Relaxed structures: P63/mmc CaIn2P2(10-10) on R-3m KErTe2(0001)

2 cells of CaIn2P2(10-10) on 8 of KErTe2(0001), with [1-210] along [1-100]; the film is strained by +1.7% and −5.0% in the plane and +1.1% along its normal. The learned potential PET-MAD placed the film on the substrate, for up to three pairs of terminations. DFT then relaxed up to 6 Å on each side of the interface, with the rest of the substrate held and the rest of the film rigid, and the same atoms of each slab alone.

The interface (28 Ca, 24 Er, 56 In, 24 K, 56 P and 48 Te atoms), relaxed in r2SCAN+rVV10:
236
Lattice="-6.6427 -3.8352 0 8.857 -15.3408 0 0 0 64" pbc="T T F"
K 4.416 -15.353 6.771
K 2.202 -11.517 6.771
K -0.012 -7.682 6.771
K -2.227 -3.847 6.771
Te 2.181 -16.64 8.771
Te -0.033 -12.805 8.771
Te 4.465 -12.766 8.772
Te -2.247 -8.97 8.771
Te 2.25 -8.931 8.772
Te -4.461 -5.135 8.771
Te 0.036 -5.095 8.772
Te -2.178 -1.26 8.772
Er 2.197 -14.074 10.502
Er 6.656 -14.059 10.519
Er -0.017 -10.239 10.502
Er 4.442 -10.223 10.519
Er -2.231 -6.404 10.502
Er 2.228 -6.388 10.519
Er -4.446 -2.569 10.502
Er 0.013 -2.553 10.519
Te 4.428 -15.341 12.238
Te 2.214 -11.506 12.238
Te 6.643 -11.506 12.238
Te 0 -7.67 12.238
Te 4.429 -7.67 12.238
Te -2.214 -3.835 12.238
Te 2.214 -3.835 12.238
Te 0 0 12.238
K 2.214 -16.619 14.592
K 0 -12.784 14.592
K 4.428 -12.784 14.592
K -2.214 -8.949 14.592
K 2.214 -8.949 14.592
K -4.428 -5.114 14.592
K 0 -5.114 14.592
K -2.214 -1.278 14.592
Te 2.214 -14.062 16.946
Te 6.643 -14.062 16.946
Te 0 -10.227 16.946
Te 4.428 -10.227 16.946
Te -2.214 -6.392 16.946
Te 2.214 -6.392 16.946
Te -4.428 -2.557 16.946
Te 0 -2.557 16.946
Er 4.428 -15.341 18.646
Er 2.214 -11.506 18.646
Er 6.643 -11.506 18.646
Er 0 -7.67 18.646
Er 4.428 -7.67 18.646
Er -2.214 -3.835 18.646
Er 2.214 -3.835 18.646
Er 0 0 18.646
Te 2.214 -16.619 20.345
Te 0 -12.784 20.345
Te 4.428 -12.784 20.345
Te -2.214 -8.949 20.345
Te 2.214 -8.949 20.345
Te -4.428 -5.114 20.345
Te 0 -5.114 20.345
Te -2.214 -1.278 20.345
K 2.214 -14.062 22.699
K 6.643 -14.062 22.699
K 0 -10.227 22.699
K 4.428 -10.227 22.699
K -2.214 -6.392 22.699
K 2.214 -6.392 22.699
K -4.428 -2.557 22.699
K 0 -2.557 22.699
Te 4.428 -15.341 25.053
Te 2.214 -11.506 25.053
Te 6.643 -11.506 25.053
Te 0 -7.67 25.053
Te 4.428 -7.67 25.053
Te -2.214 -3.835 25.053
Te 2.214 -3.835 25.053
Te 0 0 25.053
Er 2.148 -16.56 26.744
Er -2.198 -9.034 26.746
Er -4.406 -5.101 26.664
Er 6.672 -16.547 26.753
Er -0.042 -12.807 26.767
Er 4.416 -12.746 26.794
Er 2.24 -8.978 26.795
Er 0.076 -5.125 26.754
Te 2.149 -14.033 28.443
Te 6.69 -14.045 28.429
Te -0.008 -10.295 28.444
Te 2.251 -6.36 28.43
Te 0.162 -2.463 28.38
Te 4.283 -17.926 28.532
Te 4.42 -10.232 28.499
Te -2.315 -6.501 28.532
K -2.028 -3.727 30.002
K 4.412 -15.104 30.48
K 0.189 -7.797 30.486
K 2.166 -11.529 30.898
In -3.344 -6.144 31.537
In -4.788 -3.638 31.531
In 0.233 -4.002 32.293
In -1.149 -1.609 32.286
P 1.913 -18.538 32.733
P -4.04 -8.231 32.738
P 5.254 -16.999 32.765
P -1.034 -6.106 32.765
Ca 2.715 -16.194 34.215
Ca 6.04 -14.291 34.185
Ca -1.606 -8.703 34.218
Ca 1.703 -6.777 34.188
P 3.507 -13.726 35.082
P 0.927 -9.251 35.086
In -4.785 -6.949 35.084
In -6.21 -4.482 35.08
P 6.84 -11.854 35.15
P 4.215 -7.3 35.154
In -1.553 -5.038 35.158
In -2.938 -2.639 35.157
P 3.675 -17.869 36.339
P 7.026 -15.972 36.295
In 1.242 -13.669 36.307
In 4.575 -11.741 36.313
In -0.155 -11.24 36.31
In 3.181 -9.318 36.316
P -2.58 -7.035 36.342
P 0.739 -5.083 36.297
Ca 4.382 -15.24 37.517
Ca 7.693 -13.339 37.536
Ca 0.058 -7.734 37.52
Ca 3.359 -5.817 37.539
In -3.189 -5.992 38.644
In 0.132 -4.074 38.644
In -4.565 -3.568 38.642
In -1.244 -1.65 38.642
P 1.847 -14.71 38.704
P 5.168 -12.793 38.704
P -0.744 -10.189 38.707
P 2.577 -8.272 38.707
P 2.016 -18.819 39.862
P 5.338 -16.902 39.862
In 2.895 -12.705 39.922
In -1.791 -12.194 39.928
In 6.216 -10.788 39.922
In 1.53 -10.276 39.928
P -4.236 -7.995 39.864
P -0.915 -6.078 39.864
Ca 2.764 -16.286 41.05
Ca 6.085 -14.369 41.05
Ca -1.659 -8.613 41.053
Ca 1.662 -6.696 41.053
P 3.507 -13.752 42.237
P 6.829 -11.834 42.237
P -2.405 -11.148 42.241
P 0.916 -9.231 42.241
In -1.528 -5.033 42.178
In -6.226 -4.527 42.176
In 1.793 -3.115 42.178
In -2.904 -2.609 42.176
P 3.677 -17.86 43.395
P 6.998 -15.943 43.395
P -2.576 -7.037 43.397
P 0.746 -5.119 43.397
In 1.234 -13.664 43.455
In 4.555 -11.747 43.455
In -0.13 -11.235 43.461
In 3.191 -9.318 43.461
Ca 1.103 -17.245 44.584
Ca 4.424 -15.327 44.584
Ca -3.32 -9.572 44.586
Ca 0.001 -7.654 44.586
In -3.189 -5.992 45.712
In 0.132 -4.074 45.712
In -4.565 -3.568 45.71
In -1.244 -1.65 45.71
P 1.847 -14.71 45.771
P 5.168 -12.793 45.771
P -0.744 -10.189 45.775
P 2.577 -8.272 45.775
P 2.016 -18.819 46.929
P 5.338 -16.902 46.929
P -4.236 -7.995 46.931
P -0.915 -6.078 46.931
In 2.895 -12.705 46.989
In -1.791 -12.194 46.995
In 6.216 -10.788 46.989
In 1.53 -10.276 46.995
Ca 2.764 -16.286 48.118
Ca 6.085 -14.369 48.118
Ca -1.659 -8.613 48.12
Ca 1.662 -6.696 48.12
In -1.528 -5.033 49.245
In -6.226 -4.527 49.243
In 1.793 -3.115 49.245
In -2.904 -2.609 49.243
P 3.507 -13.752 49.305
P 6.829 -11.834 49.305
P -2.405 -11.148 49.308
P 0.916 -9.231 49.308
P 3.677 -17.86 50.463
P 6.998 -15.943 50.463
In 1.234 -13.664 50.523
In 4.555 -11.747 50.523
In -0.13 -11.235 50.529
In 3.191 -9.318 50.529
P -2.576 -7.037 50.465
P 0.746 -5.119 50.465
Ca 1.139 -17.308 51.668
Ca 4.461 -15.391 51.668
Ca -3.358 -9.511 51.667
Ca -0.037 -7.594 51.667
P 1.838 -14.688 52.85
P 5.159 -12.77 52.85
P -0.738 -10.21 52.854
P 2.583 -8.293 52.854
In -3.185 -5.977 52.874
In 0.136 -4.06 52.874
In -4.574 -3.576 52.875
In -1.253 -1.659 52.875
P 2 -18.801 54.009
P 5.321 -16.883 54.009
P -4.221 -8.017 54.003
P -0.9 -6.1 54.003
In -0.414 -14.62 54.06
In 2.907 -12.702 54.06
In -1.806 -12.192 54.064
In 1.515 -10.275 54.064
Ca 2.835 -16.413 55.047
Ca 6.156 -14.495 55.047
Ca -1.735 -8.489 55.049
Ca 1.587 -6.572 55.049
P 0.273 -15.812 56.419
P 3.594 -13.894 56.419
P -2.501 -11.003 56.428
P 0.821 -9.085 56.428
In 1.241 -13.652 57.168
In 4.562 -11.734 57.168
In -0.144 -11.254 57.165
In 3.178 -9.336 57.165

The strained slab of P63/mmc CaIn2P2(10-10) alone (28 Ca, 56 In and 56 P atoms), relaxed in r2SCAN+rVV10:
140
Lattice="-6.6427 -3.8352 0 8.857 -15.3408 0 0 0 38.4" pbc="T T F"
In -3.2 -5.97 6.759
In 0.121 -4.053 6.759
In -4.573 -3.594 6.757
In -1.252 -1.676 6.757
P 5.216 -16.714 7.321
P 8.537 -14.797 7.321
P -0.811 -6.273 7.322
P 2.51 -4.355 7.322
Ca 2.668 -16.138 8.756
Ca 5.989 -14.22 8.756
Ca -1.584 -8.767 8.759
Ca 1.737 -6.849 8.759
In -1.518 -5.049 9.711
In 1.804 -3.131 9.711
In -2.935 -2.596 9.71
In 0.386 -0.678 9.71
P 3.507 -13.757 9.781
P 6.828 -11.839 9.781
P 0.897 -9.229 9.784
P 4.219 -7.311 9.784
P 3.677 -17.883 10.91
P 6.998 -15.966 10.91
In 1.237 -13.66 10.932
In 4.558 -11.743 10.932
In -0.154 -11.243 10.936
In 3.168 -9.325 10.936
P -2.594 -7.02 10.911
P 0.728 -5.103 10.911
Ca 4.365 -15.247 12.13
Ca 7.686 -13.329 12.13
Ca 0.04 -7.739 12.133
Ca 3.361 -5.821 12.133
P 1.837 -14.712 13.318
P 5.158 -12.794 13.318
P -0.754 -10.191 13.322
P 2.568 -8.273 13.322
In -3.198 -5.993 13.259
In 0.123 -4.076 13.259
In -4.574 -3.569 13.257
In -1.253 -1.652 13.257
P 5.328 -16.903 14.476
P 8.65 -14.985 14.476
In 2.885 -12.707 14.536
In -1.8 -12.195 14.542
In 6.207 -10.789 14.536
In 1.521 -10.278 14.542
P -0.924 -6.079 14.478
P 2.397 -4.162 14.478
Ca 2.754 -16.288 15.665
Ca 6.075 -14.37 15.665
Ca -1.669 -8.615 15.667
Ca 1.653 -6.697 15.667
In -1.538 -5.035 16.792
In -6.235 -4.528 16.79
In 1.784 -3.117 16.792
In -2.914 -2.611 16.79
P 3.498 -13.753 16.852
P 6.819 -11.835 16.852
P -2.414 -11.149 16.855
P 0.907 -9.232 16.855
P 3.667 -17.862 18.01
P 6.989 -15.944 18.01
P -2.585 -7.038 18.012
P 0.736 -5.12 18.012
In 1.225 -13.666 18.07
In 4.546 -11.748 18.07
In -0.14 -11.237 18.076
In 3.182 -9.319 18.076
Ca 4.415 -15.329 19.198
Ca 7.736 -13.411 19.198
Ca -0.008 -7.656 19.201
Ca 3.313 -5.738 19.201
In -3.198 -5.993 20.326
In 0.123 -4.076 20.326
In -4.574 -3.569 20.324
In -1.253 -1.652 20.324
P 1.837 -14.712 20.385
P 5.158 -12.794 20.385
P -0.754 -10.191 20.389
P 2.568 -8.273 20.389
P 5.328 -16.903 21.544
P 8.65 -14.985 21.544
P -0.924 -6.079 21.546
P 2.397 -4.162 21.546
In 2.885 -12.707 21.603
In -1.8 -12.195 21.609
In 6.207 -10.789 21.603
In 1.521 -10.278 21.609
Ca 2.754 -16.288 22.732
Ca 6.075 -14.37 22.732
Ca -1.669 -8.615 22.735
Ca 1.653 -6.697 22.735
P 3.498 -13.753 23.919
P 6.819 -11.835 23.919
P -2.414 -11.149 23.923
P 0.907 -9.232 23.923
In -1.538 -5.035 23.86
In -6.235 -4.528 23.858
In 1.784 -3.117 23.86
In -2.914 -2.611 23.858
P 3.667 -17.862 25.077
P 6.989 -15.944 25.077
In 1.225 -13.666 25.137
In 4.546 -11.748 25.137
In -0.14 -11.237 25.143
In 3.182 -9.319 25.143
P -2.585 -7.038 25.079
P 0.736 -5.12 25.079
Ca 4.451 -15.392 26.282
Ca 7.773 -13.475 26.282
Ca -0.046 -7.595 26.281
Ca 3.275 -5.678 26.281
P 1.829 -14.689 27.465
P 5.15 -12.771 27.465
P -0.747 -10.211 27.469
P 2.574 -8.294 27.469
In -3.195 -5.979 27.488
In 0.127 -4.061 27.488
In -4.583 -3.578 27.489
In -1.262 -1.66 27.489
P 5.312 -16.884 28.623
P 8.633 -14.967 28.623
P -0.909 -6.101 28.618
P 2.412 -4.184 28.618
In 2.898 -12.703 28.674
In -1.816 -12.194 28.678
In 6.219 -10.786 28.674
In 1.506 -10.276 28.678
Ca 2.825 -16.414 29.662
Ca 6.147 -14.496 29.662
Ca -1.744 -8.491 29.663
Ca 1.577 -6.573 29.663
P 3.585 -13.896 31.033
P 6.906 -11.978 31.033
P 0.811 -9.087 31.042
P 4.133 -7.169 31.042
In 1.231 -13.653 31.782
In 4.553 -11.736 31.782
In -0.153 -11.255 31.78
In 3.168 -9.337 31.78
